Relaxed crystal structures

As2TeSe2 (C2/m), relaxed in rev-vdW-DF2:
{"group": "C2/m", "cell": {"a": 14.087, "b": 3.883, "c": 9.436, "beta": 96}, "sites": [["As", "4i", 0.1197, 0, 0.4435], ["As", "4i", 0.2973, 0, 0.8623], ["Te", "4i", 0.4754, 0, 0.7197], ["Se", "4i", 0.1326, 0, 0.9651], ["Se", "4i", 0.2713, 0, 0.3348]]}

LiAsSe2 (Cc), relaxed in rev-vdW-DF2:
{"group": "Cc", "cell": {"a": 12.38, "b": 5.473, "c": 5.527, "beta": 112.92}, "sites": [["Li", "4a", 0.227, 0.2605, 0.68], ["As", "4a", 0.0097, 0.2293, 0.007], ["Se", "4a", 0.9665, 0.2369, 0.4149], ["Se", "4a", 0.2161, 0.2415, 0.1653]]}

As2Se3 (C2), relaxed in rev-vdW-DF2:
{"group": "C2", "cell": {"a": 12.095, "b": 4.161, "c": 12.32, "beta": 123.67}, "sites": [["As", "4c", 0.1794, 0.8705, 0.8514], ["As", "4c", 0.1882, 0.862, 0.5811], ["Se", "4c", 0.1053, 0.4817, 0.9492], ["Se", "4c", 0.1015, 0.482, 0.3932], ["Se", "4c", 0.2933, 0.5129, 0.7754]]}

RhAsSe3 (R-3), relaxed in rev-vdW-DF2:
{"group": "R-3", "cell": {"a": 6.379, "c": 19.311}, "sites": [["Rh", "6c", 0, 0, 0.1521], ["As", "6c", 0, 0, 0.3152], ["Se", "18f", 0.3036, -0.0162, 0.2344]]}

As2TeSe2 (C2), relaxed in rev-vdW-DF2:
{"group": "C2", "cell": {"a": 12.285, "b": 4.223, "c": 12.81, "beta": 125.15}, "sites": [["As", "4c", 0.1687, 0.87, 0.8529], ["As", "4c", 0.177, 0.862, 0.5663], ["Se", "4c", 0.1094, 0.4811, 0.9573], ["Se", "4c", 0.1054, 0.4741, 0.3878], ["Te", "4c", 0.2877, 0.4842, 0.7735]]}

As2TeSe2 (C2), relaxed in rev-vdW-DF2:
{"group": "C2", "cell": {"a": 12.288, "b": 4.223, "c": 11.569, "beta": 115.13}, "sites": [["As", "4c", 0.1107, 0, 0.4337], ["As", "4c", 0.1842, 0.9918, 0.8529], ["Te", "4c", 0.0142, 0.3775, 0.2265], ["Se", "4c", 0.1521, 0.8806, 0.0427], ["Se", "4c", 0.2177, 0.3878, 0.6122]]}

As2SeS2 (C2), relaxed in rev-vdW-DF2:
{"group": "C2", "cell": {"a": 11.708, "b": 4.141, "c": 11.928, "beta": 123.44}, "sites": [["As", "4c", 0.1772, 0.87, 0.8552], ["As", "4c", 0.1847, 0.8635, 0.5745], ["S", "4c", 0.1147, 0.5023, 0.9573], ["S", "4c", 0.1115, 0.4993, 0.3973], ["Se", "4c", 0.2948, 0.5205, 0.7762]]}

NaAsSe2 (Cc), relaxed in rev-vdW-DF2:
{"group": "Cc", "cell": {"a": 12.932, "b": 5.925, "c": 5.861, "beta": 111.91}, "sites": [["Na", "4a", 0.227, 0.2687, 0.68], ["As", "4a", 0.0179, 0.2108, 0.0268], ["Se", "4a", 0.9763, 0.1985, 0.4147], ["Se", "4a", 0.2134, 0.2319, 0.1682]]}

As2SeS2 (C2/c), relaxed in rev-vdW-DF2:
{"group": "C2/c", "cell": {"a": 11.634, "b": 4.145, "c": 12.478, "beta": 125.58}, "sites": [["As", "8f", 0.068, 0.8468, 0.146], ["S", "8f", 0.1465, 0.2047, 0.0584], ["Se", "4e", 0, 0.2423, 0.25]]}

As2TeSe2 (C2), relaxed in r2SCAN:
{"group": "C2", "cell": {"a": 12.748, "b": 4.537, "c": 12.557, "beta": 122.72}, "sites": [["As", "4c", 0.1844, 0.87, 0.859], ["As", "4c", 0.1884, 0.8653, 0.5727], ["Se", "4c", 0.1198, 0.5251, 0.9603], ["Se", "4c", 0.1177, 0.519, 0.398], ["Te", "4c", 0.2967, 0.5291, 0.7771]]}
